Relaxed structures from a DFT study of Fe on Se's site in free-standing monolayer 2H-MoSe2

They can include metastable forms and reference structures, such as a clean host or a free molecule. Learned potentials proposed many of the starting structures, and made any amorphous part.

A slab (FeMo36Se71, charge +1, net moment 3 μB), relaxed in HSE06:
108
Lattice="19.6876 0 0 -9.8438 17.05 0 0 0 19" pbc="T T F"
Se 0.001 1.894 7.738
Se 3.292 1.904 7.803
Se 16.398 1.904 7.804
Se -1.654 4.738 7.805
Se 1.654 4.741 7.803
Se -8.207 16.089 7.803
Se 8.206 16.089 7.803
Se 6.563 1.903 7.875
Se 9.844 1.9 7.887
Se 13.125 1.903 7.875
Se 4.927 4.738 7.874
Se 8.206 4.739 7.889
Se 11.483 4.739 7.889
Se 14.762 4.738 7.875
Se -3.289 7.573 7.875
Se 0 7.582 7.861
Se 3.289 7.574 7.874
Se 6.567 7.578 7.888
Se 9.844 7.577 7.894
Se 13.122 7.577 7.889
Se -4.927 10.416 7.887
Se -1.644 10.419 7.876
Se 1.644 10.419 7.876
Se 4.927 10.416 7.886
Se 8.205 10.416 7.888
Se 11.483 10.416 7.889
Se -6.57 13.256 7.875
Se -3.283 13.258 7.876
Se 0 13.261 7.879
Se 3.283 13.258 7.876
Se 6.57 13.256 7.874
Se 9.844 13.256 7.874
Se -4.918 16.1 7.861
Se -1.639 16.106 7.876
Se 1.639 16.106 7.876
Se 4.917 16.1 7.861
Mo 0 0.041 9.408
Mo -1.603 2.819 9.411
Mo 1.606 2.822 9.407
Mo 3.247 0.019 9.471
Mo 6.554 0.007 9.519
Mo 9.844 0.002 9.531
Mo 13.133 0.006 9.519
Mo 16.44 0.019 9.471
Mo 4.897 2.839 9.512
Mo 8.197 2.844 9.536
Mo 11.491 2.844 9.536
Mo 14.791 2.839 9.512
Mo 0 5.644 9.471
Mo -3.266 5.662 9.513
Mo 3.267 5.663 9.511
Mo 6.559 5.681 9.536
Mo 9.844 5.683 9.544
Mo 13.129 5.681 9.537
Mo -1.642 8.514 9.519
Mo 1.643 8.515 9.519
Mo 4.921 8.518 9.536
Mo 8.203 8.525 9.543
Mo 11.485 8.525 9.544
Mo 14.767 8.517 9.537
Mo -3.283 11.365 9.531
Mo 0 11.362 9.527
Mo 3.283 11.365 9.53
Mo 6.568 11.371 9.536
Mo 9.844 11.37 9.537
Mo 13.12 11.371 9.537
Mo -8.213 14.231 9.512
Mo -4.932 14.212 9.519
Mo -1.645 14.21 9.527
Mo 1.645 14.21 9.527
Mo 4.932 14.212 9.519
Mo 8.213 14.231 9.511
Se 3.194 1.887 11.129
Se 16.494 1.887 11.129
Se -1.59 4.663 11.129
Se 1.592 4.665 11.128
Se 0 7.539 11.146
Se -4.956 16.122 11.146
Se 4.955 16.121 11.146
Se -8.241 16.182 11.129
Se 8.24 16.181 11.128
Se 6.537 1.895 11.173
Se 9.844 1.894 11.184
Se 13.151 1.895 11.173
Se 4.905 4.727 11.17
Se 8.198 4.734 11.191
Se 11.49 4.733 11.191
Se 14.782 4.726 11.172
Se -3.269 7.555 11.173
Se 3.27 7.555 11.172
Se 6.558 7.574 11.191
Se 9.844 7.578 11.195
Se 13.13 7.574 11.192
Se -4.922 10.419 11.184
Se -1.639 10.409 11.175
Se 1.64 10.409 11.175
Se 4.922 10.419 11.183
Se 8.204 10.425 11.191
Se 11.484 10.425 11.191
Se -6.576 13.283 11.173
Se -3.29 13.267 11.176
Se 0 13.261 11.175
Se 3.29 13.267 11.175
Se 6.576 13.282 11.172
Se 9.843 13.28 11.171
Se -1.65 16.107 11.175
Se 1.65 16.107 11.175
Fe 0.007 1.892 11.262

A slab (FeMo36Se71, charge +1, net moment 5 μB), relaxed in HSE06:
108
Lattice="19.6876 0 0 -9.8438 17.05 0 0 0 19" pbc="T T F"
Se -0.014 1.886 7.77
Se 3.28 1.904 7.83
Se 16.382 1.885 7.82
Se 1.648 4.73 7.83
Se -1.655 4.795 7.771
Se -8.158 16.06 7.77
Se 8.181 16.085 7.819
Se 6.56 1.902 7.887
Se 9.838 1.9 7.897
Se 13.118 1.904 7.884
Se 4.919 4.734 7.893
Se 8.198 4.738 7.902
Se 11.477 4.738 7.899
Se 14.754 4.744 7.872
Se -3.291 7.587 7.879
Se 0.004 7.592 7.871
Se 3.287 7.572 7.887
Se 6.562 7.572 7.902
Se 9.838 7.574 7.902
Se 13.118 7.581 7.892
Se -4.924 10.418 7.891
Se -1.64 10.427 7.882
Se 1.647 10.422 7.888
Se 4.924 10.411 7.897
Se 8.201 10.411 7.899
Se 11.484 10.411 7.892
Se -6.559 13.248 7.879
Se 6.567 13.25 7.883
Se 9.845 13.247 7.871
Se -3.275 13.258 7.882
Se 0.002 13.262 7.889
Se 3.283 13.257 7.89
Se -4.907 16.099 7.871
Se -1.635 16.106 7.888
Se 1.638 16.106 7.891
Se 4.901 16.091 7.86
Mo 1.589 2.812 9.446
Mo -1.626 2.926 9.387
Mo -9.764 17.019 9.385
Mo 3.251 0.006 9.482
Mo 6.56 0.006 9.532
Mo 9.844 0.004 9.544
Mo 13.137 0.005 9.531
Mo 4.896 2.831 9.529
Mo 8.193 2.843 9.55
Mo 11.485 2.841 9.547
Mo 14.782 2.851 9.512
Mo -3.266 5.667 9.509
Mo -0.01 5.654 9.482
Mo 3.259 5.666 9.529
Mo 13.129 5.687 9.541
Mo -1.642 8.527 9.525
Mo 1.645 8.52 9.531
Mo 4.918 8.516 9.549
Mo 11.481 8.523 9.549
Mo 14.763 8.523 9.541
Mo -3.281 11.367 9.538
Mo 0.001 11.365 9.538
Mo 3.285 11.365 9.544
Mo 6.562 11.367 9.546
Mo 9.849 11.368 9.54
Mo 13.122 11.365 9.54
Mo -8.209 14.229 9.508
Mo -4.921 14.206 9.525
Mo -1.641 14.21 9.538
Mo 1.643 14.21 9.54
Mo 4.932 14.216 9.531
Mo 8.22 14.218 9.512
Mo 6.551 17.043 9.486
Mo 6.554 5.678 9.552
Mo 9.84 5.683 9.554
Mo 8.201 8.521 9.554
Se 3.193 1.878 11.144
Se 16.5 1.901 11.117
Se 1.582 4.668 11.144
Se 8.255 16.18 11.117
Fe -0.137 1.811 11.23
Se 6.537 1.891 11.189
Se 9.841 1.895 11.198
Se 13.151 1.901 11.181
Se -1.6 4.698 11.159
Se 4.898 4.722 11.186
Se 8.195 4.733 11.204
Se 11.49 4.735 11.197
Se 14.783 4.733 11.173
Se -0.001 7.55 11.155
Se -3.272 7.56 11.173
Se 3.266 7.557 11.189
Se 6.556 7.572 11.204
Se 9.842 7.576 11.205
Se 13.128 7.577 11.197
Se -4.921 10.42 11.19
Se -1.64 10.414 11.186
Se 1.64 10.413 11.188
Se 4.921 10.417 11.198
Se 8.205 10.424 11.197
Se 11.485 10.422 11.197
Se -6.574 13.278 11.173
Se -3.286 13.265 11.186
Se 0 13.261 11.189
Se 3.291 13.266 11.188
Se 6.582 13.28 11.18
Se 9.85 13.277 11.172
Se -4.947 16.116 11.155
Se -1.647 16.106 11.189
Se 1.65 16.108 11.188
Se 4.938 16.112 11.174
Se -8.216 16.157 11.158

A slab (FeMo36Se71, net moment 4 μB), relaxed in HSE06:
108
Lattice="19.6876 0 0 -9.8438 17.05 0 0 0 19" pbc="T T F"
Se 0 1.912 7.774
Se 3.33 1.883 7.797
Se 16.357 1.882 7.797
Se -1.649 4.759 7.823
Se 1.649 4.758 7.824
Se -8.211 16.105 7.84
Se 8.211 16.105 7.841
Se 6.579 1.895 7.88
Se 9.844 1.895 7.895
Se 13.109 1.894 7.88
Se 4.929 4.742 7.884
Se 8.207 4.742 7.9
Se 11.48 4.742 7.9
Se 14.758 4.742 7.884
Se -3.289 7.578 7.896
Se 0 7.582 7.887
Se 3.289 7.578 7.896
Se 6.567 7.585 7.908
Se 9.844 7.586 7.913
Se 13.121 7.585 7.908
Se -4.928 10.42 7.911
Se -1.643 10.416 7.902
Se 1.644 10.416 7.902
Se 4.928 10.42 7.912
Se 8.206 10.426 7.914
Se 11.481 10.426 7.914
Se -6.572 13.264 7.9
Se -3.28 13.252 7.897
Se 0 13.253 7.9
Se 3.281 13.252 7.898
Se 6.572 13.264 7.901
Se 9.844 13.27 7.903
Se -4.908 16.09 7.874
Se -1.634 16.095 7.889
Se 1.635 16.095 7.889
Se 4.908 16.09 7.875
Mo 1.676 2.806 9.405
Mo 18.01 2.807 9.404
Mo 3.274 0.017 9.488
Mo 6.566 0.001 9.529
Mo 13.122 0.001 9.53
Mo 16.414 0.017 9.489
Mo 0.001 0.071 9.454
Mo 4.918 2.831 9.513
Mo 8.203 2.842 9.544
Mo 11.485 2.842 9.544
Mo 14.77 2.831 9.513
Mo -3.272 5.666 9.524
Mo 0 5.655 9.498
Mo 3.272 5.665 9.524
Mo 6.563 5.682 9.548
Mo 13.124 5.682 9.548
Mo -1.642 8.515 9.544
Mo 1.642 8.515 9.544
Mo -8.211 14.241 9.539
Mo -4.924 14.21 9.539
Mo -1.641 14.206 9.545
Mo 1.642 14.206 9.546
Mo 4.924 14.21 9.54
Mo 8.212 14.241 9.539
Mo 0 17.047 9.542
Mo 9.844 5.685 9.555
Mo -4.921 8.521 9.557
Mo 4.921 8.521 9.557
Mo 8.204 8.531 9.563
Mo 11.484 8.531 9.563
Mo -6.567 11.377 9.56
Mo -3.281 11.364 9.555
Mo 0 11.359 9.552
Mo 3.282 11.364 9.555
Mo 6.568 11.377 9.56
Mo 9.844 11.38 9.562
Se 3.234 1.883 11.146
Se 16.454 1.884 11.146
Se -1.605 4.645 11.139
Se 1.605 4.644 11.139
Se 6.548 1.893 11.18
Se 9.844 1.892 11.193
Se 13.14 1.893 11.18
Fe -0.001 2.02 11.226
Se 4.91 4.719 11.176
Se 8.2 4.731 11.2
Se 11.488 4.732 11.2
Se 14.778 4.719 11.175
Se -3.272 7.55 11.192
Se 0 7.538 11.173
Se 3.272 7.55 11.192
Se 6.559 7.572 11.207
Se 9.844 7.578 11.211
Se 13.128 7.572 11.207
Se -4.922 10.42 11.206
Se -1.64 10.407 11.2
Se 1.64 10.407 11.201
Se 4.923 10.42 11.206
Se 8.204 10.43 11.213
Se 11.484 10.43 11.213
Se -6.573 13.29 11.195
Se -3.285 13.266 11.197
Se 0 13.259 11.196
Se 3.285 13.266 11.197
Se 6.573 13.29 11.196
Se 9.844 13.294 11.197
Se -4.94 16.119 11.163
Se -1.646 16.105 11.189
Se 1.646 16.105 11.19
Se 4.94 16.119 11.164
Se -8.229 16.199 11.151
Se 8.23 16.199 11.151

A slab (FeMo36Se71, net moment 2 μB), relaxed in HSE06:
108
Lattice="19.6876 0 0 -9.8438 17.05 0 0 0 19" pbc="T T F"
Se 0 1.902 7.741
Se 3.313 1.892 7.784
Se 16.376 1.891 7.782
Se -1.649 4.754 7.79
Se 1.648 4.753 7.793
Se -8.191 16.09 7.791
Se -4.908 16.093 7.844
Se 4.909 16.094 7.844
Se 8.191 16.09 7.791
Se 6.573 1.897 7.853
Se 9.844 1.897 7.867
Se 13.115 1.897 7.853
Se 4.927 4.742 7.856
Se 8.206 4.741 7.872
Se 11.482 4.741 7.871
Se 14.76 4.742 7.855
Se -3.287 7.578 7.864
Se 0 7.585 7.852
Se 3.287 7.577 7.865
Se 6.565 7.582 7.877
Se 9.844 7.583 7.882
Se 13.122 7.583 7.876
Se -4.926 10.419 7.878
Se -1.643 10.419 7.869
Se 1.643 10.418 7.869
Se 4.926 10.418 7.878
Se 8.205 10.422 7.88
Se 11.483 10.422 7.88
Se -6.567 13.258 7.866
Se -3.28 13.255 7.866
Se 0 13.257 7.868
Se 3.28 13.254 7.866
Se 6.567 13.257 7.865
Se 9.844 13.263 7.866
Se -1.635 16.099 7.861
Se 1.636 16.099 7.86
Mo 0.001 0.03 9.392
Mo 1.64 2.82 9.387
Mo 18.048 2.825 9.385
Mo 3.271 0.012 9.458
Mo 6.563 0.002 9.502
Mo 9.844 -0.001 9.514
Mo 13.125 0.002 9.502
Mo 16.419 0.013 9.459
Mo 4.914 2.837 9.488
Mo 8.201 2.842 9.516
Mo 11.487 2.842 9.516
Mo 14.776 2.837 9.486
Mo -3.269 5.667 9.494
Mo -0.001 5.659 9.467
Mo 3.269 5.666 9.496
Mo 6.561 5.682 9.519
Mo 9.844 5.684 9.526
Mo 13.127 5.683 9.518
Mo -4.92 8.521 9.525
Mo -1.641 8.518 9.511
Mo 1.641 8.517 9.511
Mo 4.92 8.52 9.526
Mo 8.203 8.528 9.531
Mo 11.485 8.528 9.531
Mo -6.566 11.373 9.527
Mo -3.281 11.366 9.522
Mo 0 11.362 9.519
Mo 3.281 11.365 9.522
Mo 6.566 11.373 9.527
Mo 9.844 11.376 9.527
Mo -8.209 14.234 9.5
Mo -4.924 14.21 9.507
Mo -1.642 14.208 9.515
Mo 1.642 14.208 9.515
Mo 4.925 14.21 9.507
Mo 8.209 14.233 9.499
Se 3.22 1.889 11.108
Se 16.47 1.892 11.107
Se -1.598 4.656 11.112
Se 1.596 4.655 11.112
Se 14.781 4.722 11.149
Se 0 7.543 11.142
Se -4.942 16.119 11.134
Se 4.943 16.12 11.134
Se -8.234 16.191 11.114
Se 8.235 16.188 11.113
Se 6.544 1.894 11.153
Se 9.845 1.893 11.165
Se 13.145 1.895 11.152
Se 4.907 4.722 11.15
Se 8.199 4.732 11.171
Se 11.49 4.732 11.171
Se -3.27 7.552 11.16
Se 3.27 7.552 11.161
Se 6.558 7.573 11.176
Se 9.844 7.578 11.18
Se 13.13 7.573 11.176
Se -4.921 10.42 11.173
Se -1.639 10.409 11.167
Se 1.639 10.409 11.167
Se 4.921 10.42 11.174
Se 8.204 10.428 11.179
Se 11.484 10.428 11.179
Se -6.574 13.287 11.161
Se -3.286 13.266 11.165
Se 0 13.261 11.165
Se 3.286 13.267 11.165
Se 6.574 13.286 11.161
Se 9.844 13.29 11.158
Se -1.646 16.106 11.16
Se 1.647 16.106 11.16
Fe 0.009 1.851 11.259

A slab (FeMo36Se71, net moment 2 μB), relaxed in HSE06:
108
Lattice="19.6876 0 0 -9.8438 17.05 0 0 0 19" pbc="T T F"
Se 0 1.904 7.742
Se 3.313 1.893 7.784
Se 16.375 1.892 7.783
Se -1.649 4.756 7.791
Se 1.648 4.754 7.793
Se -8.192 16.092 7.792
Se -4.908 16.095 7.844
Se 4.909 16.095 7.846
Se 8.191 16.092 7.792
Se 6.573 1.898 7.854
Se 9.844 1.898 7.868
Se 13.115 1.898 7.854
Se 4.927 4.743 7.856
Se 8.206 4.742 7.872
Se 11.482 4.742 7.872
Se 14.76 4.743 7.856
Se -3.287 7.579 7.865
Se 0 7.586 7.853
Se 3.287 7.578 7.865
Se 6.565 7.584 7.877
Se 9.844 7.584 7.881
Se 13.122 7.584 7.876
Se -4.926 10.42 7.878
Se -1.643 10.42 7.87
Se 1.643 10.42 7.87
Se 4.926 10.42 7.879
Se 8.205 10.423 7.88
Se 11.483 10.423 7.88
Se -6.567 13.26 7.866
Se -3.279 13.256 7.866
Se 0 13.258 7.869
Se 3.28 13.256 7.867
Se 6.567 13.26 7.866
Se 9.844 13.265 7.866
Se -1.635 16.101 7.862
Se 1.636 16.101 7.862
Mo 0 0.032 9.393
Mo 1.64 2.823 9.387
Mo 18.047 2.826 9.385
Mo 3.271 0.014 9.459
Mo 6.563 0.004 9.502
Mo 9.844 0.001 9.515
Mo 13.125 0.004 9.503
Mo 16.418 0.014 9.46
Mo 4.914 2.839 9.487
Mo 8.201 2.843 9.516
Mo 11.487 2.843 9.516
Mo 14.775 2.839 9.487
Mo -3.269 5.668 9.495
Mo -0.001 5.66 9.467
Mo 3.269 5.667 9.496
Mo 6.561 5.684 9.519
Mo 9.844 5.686 9.526
Mo 13.127 5.684 9.519
Mo -4.92 8.522 9.525
Mo -1.641 8.519 9.512
Mo 1.641 8.518 9.512
Mo 4.92 8.522 9.526
Mo 8.203 8.53 9.531
Mo 11.485 8.53 9.531
Mo -6.566 11.375 9.527
Mo -3.281 11.367 9.523
Mo 0 11.363 9.52
Mo 3.281 11.367 9.523
Mo 6.566 11.375 9.527
Mo 9.844 11.377 9.527
Mo -8.209 14.236 9.501
Mo -4.924 14.211 9.508
Mo -1.642 14.209 9.516
Mo 1.642 14.209 9.516
Mo 4.924 14.211 9.509
Mo 8.209 14.235 9.5
Se 3.221 1.891 11.107
Se 16.469 1.893 11.108
Se -1.598 4.657 11.113
Se 1.597 4.656 11.113
Se 4.907 4.724 11.15
Se 14.781 4.724 11.149
Se 0 7.544 11.142
Se -4.943 16.12 11.135
Se 4.943 16.121 11.135
Se -8.234 16.193 11.115
Se 8.235 16.191 11.115
Se 6.544 1.896 11.153
Se 9.844 1.895 11.165
Se 13.145 1.896 11.153
Se 8.199 4.734 11.171
Se 11.489 4.734 11.171
Se -3.27 7.553 11.161
Se 3.27 7.553 11.161
Se 6.558 7.574 11.176
Se 9.844 7.579 11.18
Se 13.129 7.575 11.176
Se -4.921 10.421 11.174
Se -1.64 10.41 11.168
Se 1.639 10.41 11.168
Se 4.921 10.421 11.174
Se 8.204 10.43 11.179
Se 11.484 10.43 11.179
Se -6.574 13.288 11.161
Se -3.286 13.268 11.166
Se 0 13.262 11.166
Se 3.286 13.268 11.166
Se 6.574 13.288 11.161
Se 9.844 13.291 11.158
Se -1.647 16.108 11.161
Se 1.647 16.107 11.162
Fe 0.005 1.852 11.258

A slab (FeMo36Se71, charge +2, net moment 2 μB), relaxed in HSE06:
108
Lattice="19.6876 0 0 -9.8438 17.05 0 0 0 19" pbc="T T F"
Se 0 1.894 7.733
Se 3.29 1.904 7.799
Se 16.398 1.901 7.791
Se -1.65 4.74 7.792
Se 1.654 4.735 7.795
Se -8.208 16.09 7.799
Se -4.921 16.101 7.848
Se 8.211 16.092 7.795
Se 6.561 1.9 7.865
Se 9.842 1.901 7.875
Se 13.128 1.904 7.862
Se 4.922 4.738 7.863
Se 8.206 4.74 7.879
Se 11.483 4.736 7.877
Se 14.762 4.738 7.864
Se -3.288 7.57 7.862
Se -0.002 7.581 7.852
Se 3.291 7.572 7.866
Se 6.566 7.575 7.877
Se 9.842 7.578 7.882
Se 13.124 7.579 7.877
Se -4.929 10.417 7.875
Se -1.642 10.419 7.866
Se 1.645 10.416 7.864
Se 4.925 10.417 7.876
Se 8.207 10.418 7.877
Se 11.482 10.415 7.879
Se -6.569 13.259 7.865
Se -3.284 13.256 7.866
Se -0.002 13.262 7.867
Se 3.286 13.259 7.864
Se 6.572 13.255 7.865
Se 9.842 13.259 7.863
Se -1.638 16.108 7.866
Se 1.64 16.103 7.866
Se 4.918 16.102 7.852
Mo 0 0.043 9.407
Mo -1.609 2.823 9.399
Mo 1.603 2.82 9.407
Mo 3.25 0.018 9.465
Mo 6.552 0.002 9.51
Mo 9.847 0.004 9.521
Mo 13.131 0.011 9.51
Mo 16.443 0.017 9.463
Mo 4.9 2.841 9.505
Mo 8.195 2.844 9.527
Mo 11.493 2.839 9.526
Mo 14.793 2.836 9.502
Mo 0.004 5.642 9.464
Mo -3.264 5.662 9.503
Mo 3.263 5.661 9.504
Mo 6.556 5.678 9.528
Mo 9.847 5.684 9.534
Mo 13.126 5.683 9.527
Mo -4.915 8.519 9.527
Mo -1.647 8.514 9.51
Mo 1.642 8.513 9.51
Mo 4.924 8.518 9.527
Mo 8.201 8.526 9.534
Mo 11.485 8.521 9.534
Mo -3.285 11.361 9.521
Mo 0.005 11.363 9.517
Mo 3.279 11.368 9.521
Mo 6.569 11.368 9.527
Mo 9.845 11.374 9.528
Mo 13.119 11.373 9.527
Mo -8.214 14.227 9.505
Mo -4.93 14.216 9.51
Mo -1.646 14.212 9.517
Mo 1.646 14.205 9.517
Mo 4.933 14.212 9.51
Mo 8.213 14.235 9.504
Se 3.198 1.887 11.123
Se 16.495 1.885 11.121
Se -1.589 4.663 11.121
Se 1.591 4.663 11.126
Se -0.002 7.539 11.138
Se -4.955 16.121 11.143
Se 4.954 16.123 11.138
Se -8.239 16.179 11.123
Se 8.241 16.182 11.126
Se 6.538 1.892 11.166
Se 9.843 1.895 11.177
Se 13.153 1.896 11.167
Se 4.903 4.727 11.166
Se 8.2 4.734 11.183
Se 11.491 4.73 11.183
Se 14.782 4.726 11.162
Se -3.269 7.552 11.167
Se 3.271 7.556 11.165
Se 6.558 7.572 11.184
Se 9.842 7.578 11.188
Se 13.133 7.575 11.183
Se -4.924 10.42 11.177
Se -1.637 10.41 11.166
Se 1.64 10.406 11.169
Se 4.919 10.42 11.176
Se 8.206 10.426 11.184
Se 11.484 10.423 11.183
Se -6.574 13.284 11.166
Se -3.29 13.264 11.167
Se -0.002 13.261 11.167
Se 3.292 13.268 11.169
Se 6.577 13.281 11.165
Se 9.842 13.282 11.166
Se -1.648 16.108 11.167
Se 1.651 16.104 11.167
Fe -0.012 1.903 11.267

A slab (FeMo36Se71, charge -1, net moment 5 μB), relaxed in r2SCAN+rVV10:
108
Lattice="19.822 0 0 -9.911 17.1663 0 0 0 19" pbc="T T F"
Se 0.001 1.907 7.779
Se 3.347 1.888 7.8
Se 16.482 1.889 7.806
Se -1.655 4.811 7.806
Se 1.655 4.814 7.802
Se -8.223 16.188 7.803
Se 8.22 16.186 7.801
Se 6.621 1.906 7.883
Se 9.912 1.907 7.903
Se 13.204 1.906 7.885
Se 4.96 4.771 7.879
Se 8.263 4.769 7.903
Se 11.562 4.769 7.904
Se 14.864 4.77 7.882
Se -3.309 7.64 7.886
Se 3.309 7.641 7.883
Se 6.61 7.632 7.903
Se 9.912 7.629 7.911
Se 13.214 7.631 7.905
Se 0 7.657 7.869
Se -4.955 10.49 7.904
Se -1.653 10.499 7.894
Se 1.653 10.5 7.893
Se 4.956 10.49 7.902
Se 8.259 10.488 7.903
Se 11.564 10.488 7.904
Se -6.6 13.341 7.884
Se -3.296 13.345 7.894
Se 3.296 13.346 7.893
Se 6.6 13.34 7.883
Se 9.912 13.347 7.88
Se 0 13.351 7.899
Se -4.931 16.199 7.868
Se -1.643 16.208 7.893
Se 1.643 16.209 7.893
Se 4.932 16.199 7.868
Mo 1.678 2.874 9.399
Mo 18.154 2.872 9.408
Mo 9.908 17.14 9.401
Mo 3.304 0.002 9.487
Mo 16.519 -0.002 9.488
Mo 4.945 2.848 9.515
Mo 14.879 2.848 9.518
Mo -3.287 5.718 9.519
Mo -0.001 5.722 9.489
Mo 3.287 5.719 9.515
Mo -1.652 8.587 9.54
Mo 1.652 8.588 9.539
Mo -8.253 14.322 9.517
Mo -4.951 14.303 9.54
Mo 4.951 14.303 9.539
Mo 8.254 14.321 9.516
Mo -3.299 17.164 9.539
Mo 3.3 17.164 9.539
Mo 8.257 2.859 9.556
Mo 11.567 2.859 9.557
Mo 6.603 5.719 9.551
Mo 9.911 5.72 9.565
Mo 13.22 5.719 9.553
Mo -4.952 8.581 9.558
Mo 4.952 8.581 9.555
Mo 8.258 8.584 9.564
Mo 11.565 8.584 9.565
Mo -6.607 11.448 9.557
Mo -3.301 11.445 9.557
Mo 0 11.445 9.554
Mo 3.302 11.446 9.555
Mo 6.607 11.447 9.555
Mo 9.911 11.45 9.552
Mo -1.651 14.305 9.554
Mo 1.651 14.305 9.554
Mo 0 17.163 9.556
Fe 0.017 1.902 11.104
Se 3.227 1.902 11.142
Se 16.598 1.899 11.144
Se -1.606 4.705 11.146
Se 1.608 4.704 11.141
Se -8.294 16.287 11.142
Se 8.291 16.281 11.143
Se 6.582 1.905 11.195
Se 9.912 1.906 11.212
Se 13.241 1.904 11.196
Se 4.928 4.753 11.178
Se 8.25 4.764 11.214
Se 11.572 4.764 11.215
Se 14.895 4.752 11.182
Se -3.288 7.608 11.197
Se 0.001 7.607 11.175
Se 3.289 7.608 11.195
Se 6.599 7.623 11.214
Se 9.911 7.629 11.221
Se 13.223 7.624 11.216
Se -4.954 10.491 11.214
Se -1.65 10.484 11.209
Se 1.651 10.484 11.208
Se 4.954 10.491 11.212
Se 8.26 10.501 11.214
Se 11.562 10.501 11.215
Se -6.618 13.376 11.196
Se -3.308 13.356 11.209
Se 0 13.351 11.211
Se 3.309 13.356 11.208
Se 6.618 13.374 11.195
Se 9.911 13.384 11.18
Se -4.975 16.224 11.174
Se -1.658 16.215 11.208
Se 1.658 16.214 11.208
Se 4.975 16.223 11.175

A slab (FeMo36Se71, charge -1, net moment 3 μB), relaxed in r2SCAN+rVV10:
108
Lattice="19.822 0 0 -9.911 17.1663 0 0 0 19" pbc="T T F"
Se 3.427 1.86 7.749
Se 16.402 1.864 7.754
Se -0.001 1.971 7.815
Se -1.671 4.798 7.841
Se 1.664 4.786 7.848
Se 6.657 1.893 7.868
Se 9.912 1.897 7.887
Se 13.168 1.894 7.868
Se 4.97 4.782 7.885
Se 8.267 4.781 7.899
Se 11.553 4.781 7.899
Se 14.848 4.783 7.883
Se -3.316 7.633 7.917
Se -0.001 7.616 7.916
Se 3.314 7.626 7.919
Se 6.614 7.651 7.924
Se 9.91 7.657 7.927
Se 13.206 7.653 7.923
Se -4.966 10.499 7.935
Se -1.654 10.473 7.927
Se 1.655 10.471 7.928
Se 4.966 10.496 7.937
Se 8.266 10.52 7.941
Se 11.555 10.521 7.941
Se -3.299 13.329 7.914
Se 0.002 13.322 7.914
Se 3.302 13.329 7.915
Se -6.623 13.372 7.926
Se 6.624 13.371 7.927
Se 9.911 13.393 7.938
Se -4.921 16.18 7.872
Se -1.636 16.184 7.888
Se 1.64 16.184 7.889
Se 4.927 16.183 7.875
Se -8.278 16.255 7.888
Se 8.281 16.254 7.887
Mo 1.814 2.794 9.395
Mo 18.013 2.817 9.393
Mo 3.349 0.022 9.5
Mo 16.481 0.023 9.502
Mo 0.001 0.151 9.525
Mo 4.992 2.836 9.502
Mo 14.832 2.838 9.502
Mo 8.273 2.857 9.544
Mo 11.551 2.858 9.544
Mo -0.008 5.685 9.537
Mo 3.302 5.698 9.544
Mo 16.515 5.705 9.542
Mo -3.28 17.154 9.533
Mo 0.002 17.153 9.547
Mo 3.284 17.156 9.534
Mo 6.615 5.725 9.557
Mo 9.91 5.731 9.565
Mo 13.204 5.727 9.556
Mo -1.653 8.562 9.578
Mo 1.652 8.559 9.579
Mo 4.957 8.581 9.586
Mo 8.26 8.603 9.589
Mo 11.56 8.603 9.588
Mo 14.863 8.584 9.584
Mo -3.301 11.436 9.584
Mo 0.001 11.424 9.581
Mo 3.302 11.435 9.585
Mo -6.613 11.469 9.593
Mo 6.612 11.468 9.594
Mo 9.911 11.483 9.599
Mo -4.944 14.304 9.563
Mo -1.646 14.29 9.564
Mo 1.649 14.29 9.564
Mo 4.947 14.305 9.564
Mo -8.263 14.367 9.575
Mo 8.264 14.367 9.576
Fe 0.006 2.412 11.006
Se 3.331 1.885 11.165
Se 6.618 1.897 11.187
Se 9.912 1.898 11.204
Se 13.207 1.899 11.188
Se 16.499 1.892 11.162
Se -1.641 4.643 11.171
Se 1.63 4.631 11.167
Se 4.96 4.735 11.184
Se 14.859 4.738 11.183
Se 8.26 4.76 11.212
Se 11.561 4.761 11.211
Se -3.302 7.594 11.226
Se -0.002 7.575 11.217
Se 3.299 7.588 11.227
Se 6.609 7.621 11.233
Se 9.91 7.634 11.236
Se 13.212 7.623 11.233
Se -4.959 10.495 11.242
Se -1.651 10.468 11.238
Se 1.652 10.466 11.238
Se 4.958 10.493 11.243
Se 0.001 13.341 11.227
Se -6.613 13.401 11.233
Se -3.299 13.352 11.229
Se 3.302 13.352 11.23
Se 6.615 13.4 11.234
Se 9.912 13.422 11.241
Se -4.946 16.225 11.188
Se -1.647 16.207 11.208
Se 1.651 16.208 11.208
Se 4.951 16.228 11.189
Se -8.27 16.36 11.186
Se 8.275 16.359 11.187
Se 8.261 10.515 11.251
Se 11.561 10.516 11.25
